Relaxed structures: P-3m1 Er2O2Se(01-11) on P-3m1 Ho2O2Se(01-11)

1 cell of Er2O2Se(01-11) on 1 of Ho2O2Se(01-11), with [2-1-10] along [2-1-10]; the film is strained by +0.6% and +0.5% in the plane and −0.2% along its normal. The learned potential PET-MAD placed the film on the substrate, for up to three pairs of terminations. DFT then relaxed up to 6 Å on each side of the interface, with the rest of the substrate held and the rest of the film rigid, and the same atoms of each slab alone.

The interface (14 Er, 14 Ho, 28 O and 14 Se atoms), relaxed in r2SCAN+rVV10:
70
Lattice="3.7897 0 0 1.8948 7.5002 0 0 0 53.76" pbc="T T F"
O 1.893 4.441 6.859
Se 1.895 1.098 7.332
Ho 3.788 3.452 7.456
Ho 1.894 6.398 7.823
O 3.79 5.446 8.564
O 3.791 2.909 9.654
Ho 1.895 1.916 10.39
Se 1.895 7.193 10.588
Ho 3.791 4.932 10.723
O 1.897 3.935 11.429
O 1.895 1.473 12.68
Ho 3.79 0.49 13.417
Se 3.79 5.745 13.541
Ho 1.895 3.499 13.665
O 3.79 2.515 14.403
O 3.79 0.037 15.63
Ho 3.79 6.554 16.369
Se 1.895 4.308 16.492
Ho 3.79 2.063 16.616
O 1.895 1.079 17.354
O 3.79 6.101 18.582
Ho 1.895 5.118 19.32
Se 3.79 2.872 19.444
Ho 1.895 0.627 19.567
O 1.895 7.144 20.305
O 1.895 4.668 21.538
Ho 3.79 3.685 22.279
Se 1.895 1.439 22.402
Ho 1.895 6.693 22.526
O 3.79 5.709 23.268
O 3.79 3.233 24.496
Ho 1.895 2.248 25.236
Se 3.79 0.004 25.36
Ho 3.79 5.257 25.486
O 1.895 4.27 26.228
O 1.895 1.796 27.455
Er 3.79 0.821 28.18
Se 3.79 6.072 28.302
Er 1.895 3.818 28.427
O 3.79 2.843 29.155
O 3.79 0.369 30.38
Er 3.79 6.891 31.104
Se 1.895 4.64 31.229
Er 3.79 2.391 31.354
O 1.895 1.413 32.079
O 3.79 6.436 33.3
Er 1.895 5.458 34.028
Se 3.79 3.207 34.151
Er 1.895 0.956 34.274
O 1.895 7.479 35.002
O 1.895 5.002 36.227
Er 3.79 4.024 36.955
Se 1.895 1.774 37.078
Er 1.895 7.023 37.201
O 3.79 6.045 37.929
O 3.79 3.569 39.154
Er 1.895 2.591 39.882
Se 3.79 0.34 40.005
Er 3.79 5.59 40.128
O 1.895 4.612 40.856
O 1.897 2.152 42.118
Er 3.791 1.155 42.821
Se 3.79 6.392 42.957
Er 1.895 4.17 43.155
O 3.791 3.179 43.892
O 3.789 0.638 44.98
Er 3.788 7.186 45.721
Er 3.789 2.631 46.087
Se 1.896 4.986 46.211
O 1.894 1.644 46.686

The slab of P-3m1 Ho2O2Se(01-11) alone (14 Ho, 14 O and 7 Se atoms), relaxed in r2SCAN+rVV10:
35
Lattice="3.7897 0 0 1.8948 7.5002 0 0 0 33.6" pbc="T T F"
O 1.893 4.441 7.163
Se 1.895 1.098 7.636
Ho 3.788 3.452 7.76
Ho 1.894 6.398 8.127
O 3.79 5.446 8.868
O 3.791 2.909 9.958
Ho 1.895 1.916 10.694
Se 1.895 7.193 10.892
Ho 3.791 4.932 11.027
O 1.897 3.935 11.733
O 1.895 1.473 12.983
Ho 3.79 0.49 13.721
Se 3.79 5.745 13.845
Ho 1.895 3.499 13.969
O 3.79 2.515 14.707
O 3.79 0.037 15.934
Ho 3.79 6.554 16.672
Se 1.895 4.308 16.796
Ho 3.79 2.063 16.92
O 1.895 1.079 17.658
O 3.79 6.101 18.886
Ho 1.895 5.118 19.623
Se 3.79 2.872 19.747
Ho 1.895 0.627 19.871
O 1.895 7.144 20.609
O 1.895 4.682 21.835
Ho 3.79 3.694 22.532
Se 1.895 1.422 22.67
Ho 1.895 6.694 22.868
O 3.79 5.707 23.579
O 3.79 3.17 24.665
Ho 1.895 2.225 25.392
Ho 3.79 5.153 25.75
Se 3.79 0.019 25.879
O 1.895 4.188 26.323

The strained slab of P-3m1 Er2O2Se(01-11) alone (14 Er, 14 O and 7 Se atoms), relaxed in r2SCAN+rVV10:
35
Lattice="3.7897 0 0 1.8948 7.5002 0 0 0 33.6" pbc="T T F"
O 1.895 1.873 7.363
Se 3.79 6.045 7.789
Er 3.79 0.92 7.923
Er 1.895 3.835 8.277
O 3.79 2.899 8.994
O 3.79 0.364 10.078
Er 3.79 6.881 10.776
Se 1.895 4.652 10.975
Er 3.79 2.373 11.113
O 1.895 1.392 11.798
O 3.79 6.433 13.023
Er 1.895 5.456 13.751
Se 3.79 3.205 13.873
Er 1.895 0.954 13.996
O 1.895 7.477 14.724
O 1.895 5 15.949
Er 3.79 4.022 16.677
Se 1.895 1.772 16.8
Er 1.895 7.021 16.923
O 3.79 6.043 17.651
O 3.79 3.566 18.876
Er 1.895 2.589 19.604
Se 3.79 0.338 19.727
Er 3.79 5.588 19.85
O 1.895 4.61 20.578
O 1.897 2.15 21.84
Er 3.792 1.153 22.544
Se 3.791 6.39 22.68
Er 1.895 4.168 22.878
O 3.792 3.176 23.614
O 3.79 0.635 24.703
Er 3.788 7.184 25.443
Er 3.789 2.629 25.81
Se 1.896 4.984 25.934
O 1.895 1.642 26.408
